Relaxed structures from a DFT study of interstitial Cr at the Frank partial of interstitial type in Si (Fd-3m)

They can include metastable forms and reference structures, such as a clean host or a free molecule. Learned potentials proposed many of the starting structures, and made any amorphous part.

The defect in the dipole's cell (CrSi624, charge +2, net moment 4.1 μB), relaxed in r2SCAN:
625
Lattice="20.0514 -20.3168 -0.0005 20.2121 20.3168 -0.0013 0 0 15.3992" pbc="T T T"
Si 25.36 -12.395 0.023
Si 18.648 -9.76 0.019
Si 14.122 -9.159 0.004
Si 20.896 -9.014 0.04
Si 14.137 -6.769 0.043
Si 25.557 6.799 0.036
Si 18.799 9.017 0.038
Si 25.579 9.19 0
Si 21.046 9.769 0.017
Si 14.338 12.392 0.019
Si 25.372 -10.051 0.059
Si 27.659 -9.527 0.101
Si 27.652 -7.144 0.115
Si 20.917 -6.664 0.078
Si 29.921 -6.579 0.124
Si 23.196 -5.982 0.098
Si 16.371 -5.898 0.067
Si 23.232 -3.608 0.136
Si 16.383 -3.519 0.117
Si 11.802 -2.814 0.12
Si 18.66 -2.74 0.126
Si 21.033 2.748 0.126
Si 27.892 2.894 0.085
Si 23.309 3.534 0.115
Si 16.453 3.601 0.139
Si 23.327 5.914 0.066
Si 16.496 5.976 0.099
Si 9.777 6.557 0.132
Si 18.774 6.667 0.078
Si 12.044 7.135 0.118
Si 12.039 9.518 0.101
Si 14.325 10.048 0.058
Si 29.944 -4.184 0.153
Si 25.517 -2.91 0.159
Si 18.708 -0.369 0.19
Si 20.982 0.376 0.187
Si 14.167 2.891 0.167
Si 9.761 4.159 0.178
Si 25.472 -0.492 0.272
Si 14.177 0.471 0.278
Si 11.917 -0.298 0.424
Si 27.728 0.209 0.4
Si 31.408 1.334 1.44
Si 8.305 -1.342 1.473
Si 6.017 -1.137 1.598
Si 33.698 1.146 1.625
Si 35.846 -1.948 1.739
Si 33.732 -1.121 1.653
Si 5.96 1.125 1.661
Si 3.851 1.957 1.74
Si 37.818 1.98 1.733
Si 22.091 18.347 1.732
Si 19.943 19.158 1.749
Si 19.753 -19.148 1.752
Si 17.564 -15.995 1.838
Si 6.387 -4.768 1.841
Si 8.506 -3.638 1.84
Si 31.194 3.669 1.824
Si 33.324 4.794 1.844
Si 22.132 16.006 1.835
Si 24.12 -16.059 1.873
Si 19.759 -15.203 1.857
Si 26.443 -13.252 1.947
Si 13.086 -13.195 1.869
Si 19.754 -12.872 1.899
Si 15.271 -12.228 1.889
Si 21.99 -12.146 1.921
Si 15.276 -9.87 1.927
Si 10.813 -9.566 1.891
Si 17.504 -9.018 1.947
Si 10.859 -7.188 1.888
Si 33.333 -4.744 1.896
Si 35.627 -4.251 1.868
Si 6.366 4.739 1.902
Si 28.847 7.233 1.883
Si 22.194 9.031 1.946
Si 28.889 9.609 1.89
Si 24.421 9.89 1.924
Si 17.707 12.15 1.919
Si 24.431 12.247 1.887
Si 19.941 12.881 1.897
Si 13.256 13.247 1.944
Si 26.614 13.223 1.866
Si 19.938 15.212 1.853
Si 28.74 -10.444 2.03
Si 22.008 -9.811 1.962
Si 24.284 -9.189 1.986
Si 31.003 -7.503 2.038
Si 24.301 -6.827 2.02
Si 17.519 -6.656 1.988
Si 26.583 -6.218 2.045
Si 12.981 -6.03 1.971
Si 19.781 -5.884 2.007
Si 12.969 -3.595 2.035
Si 19.81 -3.521 2.048
Si 15.229 -2.737 2.049
Si 24.462 2.746 2.046
Si 19.882 3.528 2.047
Si 26.709 3.648 2.031
Si 19.915 5.891 2.006
Si 26.724 6.083 1.965
Si 13.11 6.203 2.047
Si 22.175 6.669 1.986
Si 15.39 6.822 2.021
Si 8.697 7.492 2.042
Si 15.412 9.185 1.985
Si 17.687 9.814 1.96
Si 10.958 10.434 2.03
Si 26.608 -3.812 2.078
Si 28.902 -3.238 2.125
Si 22.098 -2.792 2.065
Si 22.115 -0.414 2.121
Si 17.571 0.42 2.122
Cr 28.951 1.722 2.144
Si 17.595 2.795 2.066
Si 10.794 3.153 2.137
Si 13.074 3.797 2.083
Si 15.305 -0.343 2.176
Si 24.38 0.349 2.175
Si 10.882 0.716 2.423
Si 28.805 -0.831 2.464
Si 8.832 -0.073 3.336
Si 30.868 0.066 3.344
Si 5.04 -1.927 3.545
Si 32.551 -1.602 3.58
Si 2.884 -1.159 3.647
Si 36.818 1.168 3.649
Si 7.161 1.594 3.58
Si 34.666 1.946 3.568
Si 20.765 -18.342 3.681
Si 36.846 -1.146 3.663
Si 2.851 1.155 3.666
Si 18.933 18.35 3.679
Si 20.834 -16 3.777
Si 23.052 -15.262 3.8
Si 16.474 -15.226 3.77
Si 16.434 -12.904 3.811
Si 23.079 -12.948 3.844
Si 18.647 -12.098 3.828
Si 11.962 -10.216 3.819
Si 9.71 -6.539 3.804
Si 5.184 -4.217 3.756
Si 9.73 -4.149 3.789
Si 32.253 -3.887 3.818
Si 7.446 3.881 3.824
Si 29.979 4.215 3.791
Si 34.517 4.236 3.763
Si 30.002 6.6 3.8
Si 32.137 7.741 3.799
Si 27.74 10.255 3.817
Si 21.052 12.11 3.826
Si 27.786 12.619 3.796
Si 23.264 12.92 3.808
Si 16.618 12.953 3.84
Si 23.227 15.241 3.766
Si 16.645 15.267 3.796
Si 18.863 16.008 3.774
Si 25.36 -12.394 3.873
Si 25.372 -10.051 3.91
Si 18.649 -9.758 3.87
Si 14.123 -9.158 3.855
Si 20.898 -9.011 3.89
Si 14.137 -6.768 3.893
Si 20.92 -6.661 3.929
Si 23.2 -5.976 3.949
Si 16.371 -5.898 3.917
Si 23.326 5.914 3.914
Si 16.496 5.976 3.949
Si 18.774 6.667 3.928
Si 25.557 6.795 3.892
Si 18.799 9.017 3.888
Si 25.579 9.188 3.853
Si 21.047 9.769 3.867
Si 14.325 10.048 3.908
Si 14.338 12.392 3.871
Si 27.659 -9.526 3.952
Si 27.654 -7.143 3.968
Si 29.924 -6.578 3.982
Si 29.943 -4.184 4.035
Si 23.239 -3.6 3.987
Si 16.383 -3.519 3.967
Si 25.526 -2.897 4.015
Si 11.802 -2.814 3.97
Si 18.66 -2.74 3.977
Si 18.708 -0.368 4.04
Si 20.983 0.376 4.04
Si 21.034 2.748 3.976
Si 14.167 2.891 4.017
Si 27.86 2.946 4.029
Si 23.31 3.534 3.965
Si 16.453 3.601 3.989
Si 9.761 4.159 4.028
Si 9.777 6.557 3.982
Si 12.044 7.136 3.969
Si 12.039 9.518 3.952
Si 25.505 -0.475 4.12
Si 14.177 0.471 4.128
Si 11.917 -0.298 4.274
Si 27.766 0.273 4.281
Si 8.305 -1.342 5.323
Si 31.402 1.351 5.328
Si 6.017 -1.137 5.448
Si 33.741 -1.119 5.512
Si 5.96 1.126 5.511
Si 33.687 1.144 5.463
Si 19.753 -19.148 5.603
Si 35.851 -1.953 5.589
Si 3.85 1.957 5.59
Si 37.819 1.98 5.586
Si 22.092 18.348 5.582
Si 19.944 19.157 5.599
Si 24.12 -16.059 5.723
Si 17.565 -15.995 5.689
Si 19.76 -15.203 5.707
Si 13.084 -13.203 5.721
Si 19.756 -12.871 5.75
Si 15.268 -12.23 5.74
Si 10.811 -9.57 5.743
Si 10.858 -7.191 5.739
Si 6.387 -4.767 5.691
Si 33.333 -4.739 5.75
Si 35.629 -4.253 5.719
Si 8.505 -3.637 5.69
Si 31.192 3.648 5.688
Si 33.308 4.786 5.692
Si 28.842 7.22 5.74
Si 28.888 9.6 5.741
Si 24.431 12.248 5.737
Si 19.941 12.881 5.747
Si 26.613 13.224 5.716
Si 19.938 15.212 5.703
Si 22.132 16.006 5.685
Si 26.443 -13.252 5.798
Si 21.991 -12.144 5.771
Si 15.275 -9.872 5.777
Si 22.01 -9.809 5.812
Si 24.286 -9.185 5.836
Si 17.503 -9.018 5.798
Si 17.519 -6.657 5.838
Si 12.98 -6.031 5.821
Si 6.366 4.739 5.752
Si 26.714 6.069 5.825
Si 22.176 6.669 5.837
Si 22.194 9.031 5.795
Si 15.412 9.185 5.835
Si 17.687 9.815 5.81
Si 24.42 9.891 5.775
Si 17.707 12.15 5.768
Si 13.255 13.25 5.795
Si 28.741 -10.443 5.881
Si 31.003 -7.503 5.893
Si 24.306 -6.821 5.871
Si 26.587 -6.207 5.895
Si 19.781 -5.884 5.857
Si 26.622 -3.799 5.931
Si 12.969 -3.595 5.885
Si 19.811 -3.521 5.898
Si 22.099 -2.792 5.916
Si 15.229 -2.738 5.899
Si 24.448 2.742 5.901
Si 17.595 2.795 5.916
Si 19.883 3.528 5.897
Si 26.69 3.634 5.949
Si 13.073 3.797 5.933
Si 19.915 5.891 5.855
Si 13.11 6.203 5.897
Si 15.39 6.822 5.871
Si 8.697 7.493 5.892
Si 10.959 10.434 5.882
Si 28.901 -3.159 5.981
Si 22.123 -0.415 5.97
Si 15.305 -0.343 6.026
Si 24.389 0.346 6.025
Si 17.571 0.42 5.973
Si 10.794 3.153 5.987
Si 28.828 -0.718 6.276
Si 10.881 0.716 6.273
Si 8.831 -0.073 7.186
Si 30.873 0.08 7.189
Si 5.04 -1.927 7.395
Si 32.54 -1.591 7.43
Si 7.16 1.594 7.43
Si 34.66 1.94 7.408
Si 20.765 -18.342 7.531
Si 2.885 -1.159 7.497
Si 36.847 -1.146 7.513
Si 2.851 1.155 7.516
Si 36.814 1.168 7.5
Si 18.933 18.35 7.529
Si 20.834 -16 7.627
Si 16.469 -15.228 7.619
Si 5.184 -4.216 7.606
Si 9.73 -4.149 7.638
Si 29.968 4.171 7.635
Si 34.512 4.23 7.607
Si 32.125 7.723 7.648
Si 27.786 12.618 7.646
Si 23.228 15.242 7.616
Si 16.646 15.266 7.647
Si 18.863 16.008 7.624
Si 23.052 -15.261 7.65
Si 16.433 -12.906 7.661
Si 23.079 -12.947 7.694
Si 25.36 -12.393 7.723
Si 18.646 -12.099 7.678
Si 11.957 -10.229 7.668
Si 18.65 -9.759 7.719
Si 14.118 -9.164 7.705
Si 20.898 -9.011 7.74
Si 14.136 -6.772 7.743
Si 9.709 -6.54 7.654
Si 32.25 -3.878 7.669
Si 7.446 3.88 7.673
Si 29.991 6.562 7.653
Si 25.556 6.797 7.748
Si 18.799 9.017 7.738
Si 25.579 9.188 7.704
Si 21.047 9.769 7.717
Si 27.74 10.253 7.667
Si 21.052 12.109 7.675
Si 14.338 12.393 7.721
Si 23.264 12.92 7.658
Si 16.618 12.952 7.691
Si 25.373 -10.049 7.759
Si 27.66 -9.523 7.802
Si 27.654 -7.14 7.817
Si 20.922 -6.66 7.778
Si 29.92 -6.562 7.828
Si 23.201 -5.974 7.798
Si 16.37 -5.9 7.767
Si 23.243 -3.598 7.837
Si 16.383 -3.521 7.817
Si 11.802 -2.814 7.82
Si 18.66 -2.741 7.827
Si 21.031 2.747 7.828
Si 27.905 2.822 7.836
Si 23.306 3.532 7.822
Si 16.453 3.601 7.838
Si 23.325 5.913 7.766
Si 16.496 5.976 7.799
Si 9.777 6.557 7.832
Si 18.775 6.666 7.777
Si 12.044 7.135 7.819
Si 12.039 9.517 7.803
Si 14.325 10.049 7.758
Si 29.937 -4.162 7.873
Si 25.529 -2.89 7.864
Si 18.71 -0.369 7.889
Si 20.985 0.375 7.889
Si 14.167 2.891 7.866
Si 9.761 4.159 7.878
Si 25.52 -0.468 7.975
Si 14.177 0.471 7.977
Si 11.917 -0.298 8.124
Si 27.779 0.301 8.12
Si 8.305 -1.342 9.173
Si 31.394 1.355 9.174
Si 6.017 -1.137 9.298
Si 33.68 1.146 9.308
Si 35.849 -1.952 9.439
Si 33.74 -1.117 9.358
Si 5.959 1.126 9.361
Si 3.849 1.957 9.441
Si 37.818 1.979 9.435
Si 22.092 18.348 9.432
Si 19.944 19.157 9.449
Si 19.753 -19.148 9.453
Si 17.563 -15.996 9.537
Si 6.387 -4.767 9.54
Si 8.505 -3.637 9.54
Si 31.193 3.651 9.536
Si 33.309 4.785 9.541
Si 22.133 16.007 9.534
Si 24.12 -16.059 9.573
Si 19.758 -15.203 9.556
Si 26.443 -13.251 9.647
Si 13.084 -13.205 9.569
Si 19.755 -12.872 9.599
Si 15.266 -12.23 9.589
Si 21.99 -12.144 9.621
Si 15.274 -9.873 9.626
Si 10.809 -9.573 9.591
Si 17.503 -9.019 9.647
Si 10.858 -7.194 9.588
Si 33.332 -4.737 9.596
Si 35.628 -4.252 9.568
Si 6.366 4.739 9.602
Si 28.839 7.215 9.586
Si 22.194 9.031 9.646
Si 28.888 9.595 9.59
Si 24.42 9.892 9.625
Si 17.708 12.149 9.618
Si 24.431 12.248 9.587
Si 19.941 12.881 9.596
Si 26.613 13.224 9.565
Si 13.254 13.252 9.644
Si 19.938 15.212 9.553
Si 28.741 -10.443 9.73
Si 22.01 -9.809 9.661
Si 24.286 -9.185 9.686
Si 31.002 -7.497 9.737
Si 24.306 -6.821 9.72
Si 17.519 -6.657 9.688
Si 26.587 -6.206 9.744
Si 12.979 -6.032 9.671
Si 19.781 -5.884 9.706
Si 12.969 -3.596 9.735
Si 19.812 -3.521 9.747
Si 15.229 -2.739 9.748
Si 24.467 2.746 9.749
Si 19.88 3.527 9.748
Si 26.724 3.612 9.74
Si 19.915 5.891 9.706
Si 26.719 6.051 9.67
Si 13.11 6.202 9.747
Si 22.175 6.669 9.687
Si 15.39 6.822 9.72
Si 8.697 7.493 9.742
Si 15.412 9.185 9.685
Si 17.687 9.814 9.66
Si 10.958 10.438 9.729
Si 26.622 -3.798 9.778
Si 28.9 -3.155 9.83
Si 22.099 -2.791 9.764
Si 22.124 -0.414 9.82
Si 17.57 0.419 9.821
Si 17.594 2.795 9.766
Si 10.794 3.153 9.837
Si 13.074 3.796 9.782
Si 15.305 -0.344 9.875
Si 24.39 0.349 9.871
Si 28.815 -0.716 10.119
Si 10.882 0.716 10.123
Si 8.832 -0.073 11.036
Si 30.864 0.078 11.03
Si 5.039 -1.927 11.245
Si 32.535 -1.589 11.275
Si 2.883 -1.159 11.348
Si 36.812 1.168 11.349
Si 7.161 1.594 11.279
Si 34.658 1.939 11.254
Si 20.762 -18.342 11.383
Si 36.848 -1.146 11.361
Si 2.849 1.155 11.367
Si 18.935 18.35 11.379
Si 20.833 -16 11.477
Si 23.051 -15.262 11.5
Si 16.47 -15.228 11.468
Si 16.433 -12.906 11.509
Si 23.079 -12.948 11.543
Si 18.646 -12.099 11.527
Si 11.957 -10.229 11.517
Si 9.709 -6.54 11.502
Si 5.184 -4.216 11.456
Si 9.731 -4.15 11.488
Si 32.25 -3.877 11.517
Si 7.446 3.881 11.523
Si 29.967 4.17 11.481
Si 34.514 4.23 11.455
Si 29.991 6.562 11.499
Si 32.125 7.723 11.495
Si 27.74 10.253 11.514
Si 21.052 12.11 11.525
Si 27.786 12.618 11.494
Si 23.263 12.921 11.507
Si 16.618 12.952 11.54
Si 23.227 15.242 11.466
Si 16.646 15.266 11.495
Si 18.863 16.008 11.473
Si 25.36 -12.394 11.572
Si 25.373 -10.05 11.608
Si 18.649 -9.759 11.568
Si 14.118 -9.164 11.553
Si 20.898 -9.011 11.589
Si 14.135 -6.773 11.592
Si 20.921 -6.661 11.627
Si 23.2 -5.975 11.647
Si 16.369 -5.9 11.616
Si 23.327 5.912 11.615
Si 16.496 5.976 11.649
Si 18.774 6.667 11.627
Si 25.558 6.793 11.587
Si 18.799 9.017 11.588
Si 25.579 9.185 11.552
Si 12.039 9.518 11.649
Si 21.046 9.769 11.567
Si 14.325 10.049 11.607
Si 14.338 12.393 11.568
Si 27.659 -9.524 11.651
Si 27.653 -7.142 11.665
Si 29.92 -6.565 11.676
Si 29.938 -4.168 11.716
Si 23.241 -3.599 11.686
Si 16.382 -3.521 11.666
Si 25.527 -2.892 11.711
Si 11.802 -2.814 11.669
Si 18.659 -2.741 11.675
Si 18.707 -0.369 11.738
Si 20.981 0.375 11.735
Si 21.033 2.747 11.676
Si 27.903 2.821 11.665
Si 14.166 2.891 11.717
Si 23.31 3.531 11.663
Si 16.452 3.601 11.689
Si 9.761 4.159 11.728
Si 9.777 6.557 11.681
Si 12.044 7.136 11.668
Si 25.517 -0.47 11.822
Si 14.177 0.471 11.827
Si 11.917 -0.298 11.974
Si 27.775 0.3 11.967
Si 8.305 -1.342 13.022
Si 31.391 1.353 13.013
Si 6.017 -1.137 13.147
Si 33.741 -1.119 13.201
Si 5.96 1.126 13.211
Si 33.677 1.144 13.155
Si 19.748 -19.148 13.305
Si 35.85 -1.952 13.286
Si 3.851 1.957 13.29
Si 37.811 1.979 13.286
Si 22.091 18.348 13.283
Si 19.943 19.157 13.3
Si 24.12 -16.059 13.422
Si 17.563 -15.996 13.387
Si 19.759 -15.204 13.406
Si 13.086 -13.203 13.415
Si 19.755 -12.873 13.448
Si 15.268 -12.23 13.437
Si 10.811 -9.571 13.44
Si 10.858 -7.192 13.437
Si 6.387 -4.767 13.39
Si 33.334 -4.741 13.441
Si 35.629 -4.253 13.417
Si 8.505 -3.638 13.389
Si 31.197 3.652 13.378
Si 33.312 4.787 13.388
Si 28.841 7.221 13.43
Si 28.887 9.601 13.438
Si 24.431 12.249 13.435
Si 19.941 12.881 13.447
Si 26.613 13.224 13.414
Si 19.938 15.212 13.403
Si 22.132 16.007 13.385
Si 26.443 -13.252 13.496
Si 21.99 -12.145 13.471
Si 15.275 -9.873 13.475
Si 22.009 -9.81 13.511
Si 24.285 -9.187 13.535
Si 17.503 -9.019 13.496
Si 17.518 -6.658 13.537
Si 12.98 -6.031 13.52
Si 6.366 4.739 13.451
Si 26.718 6.062 13.517
Si 22.176 6.669 13.536
Si 22.194 9.031 13.495
Si 15.412 9.185 13.534
Si 17.686 9.815 13.51
Si 24.42 9.892 13.472
Si 17.707 12.15 13.468
Si 13.255 13.25 13.492
Si 28.74 -10.444 13.579
Si 31.003 -7.503 13.583
Si 24.304 -6.824 13.569
Si 26.585 -6.21 13.593
Si 19.78 -5.885 13.555
Si 26.619 -3.804 13.624
Si 12.969 -3.596 13.584
Si 19.809 -3.522 13.596
Si 22.096 -2.793 13.612
Si 15.229 -2.738 13.598
Si 24.456 2.742 13.598
Si 17.595 2.795 13.616
Si 19.882 3.528 13.597
Si 26.707 3.623 13.553
Si 13.073 3.796 13.632
Si 19.915 5.891 13.555
Si 13.11 6.203 13.596
Si 15.39 6.822 13.57
Si 8.697 7.492 13.591
Si 10.958 10.434 13.577
Si 28.9 -3.17 13.673
Si 22.115 -0.416 13.667
Si 15.305 -0.343 13.725
Si 24.378 0.345 13.713
Si 17.57 0.419 13.671
Si 10.794 3.153 13.686
Si 28.819 -0.732 13.958
Si 10.882 0.716 13.972
Si 8.832 -0.073 14.885
Si 30.871 0.056 14.857
Si 5.04 -1.927 15.095
Si 32.543 -1.602 15.119
Si 7.161 1.593 15.129
Si 34.646 1.941 15.103
Si 20.765 -18.342 15.23
Si 2.885 -1.159 15.197
Si 36.844 -1.146 15.211
Si 2.851 1.155 15.215
Si 36.804 1.168 15.203
Si 18.931 18.351 15.23
Si 20.834 -16 15.326
Si 23.051 -15.262 15.35
Si 16.471 -15.228 15.318
Si 5.184 -4.217 15.305
Si 9.73 -4.149 15.337
Si 29.981 4.211 15.316
Si 34.513 4.233 15.305
Si 30.001 6.596 15.347
Si 32.136 7.737 15.343
Si 27.786 12.619 15.344
Si 23.227 15.241 15.315
Si 16.645 15.267 15.346
Si 18.862 16.008 15.324
Si 16.433 -12.906 15.359
Si 23.079 -12.948 15.393
Si 18.645 -12.1 15.377
Si 11.962 -10.218 15.367
Si 9.71 -6.539 15.352
Si 32.256 -3.888 15.366
Si 7.446 3.88 15.373
Si 27.74 10.255 15.363
Si 21.052 12.11 15.375
Si 23.264 12.92 15.357
Si 16.617 12.953 15.391
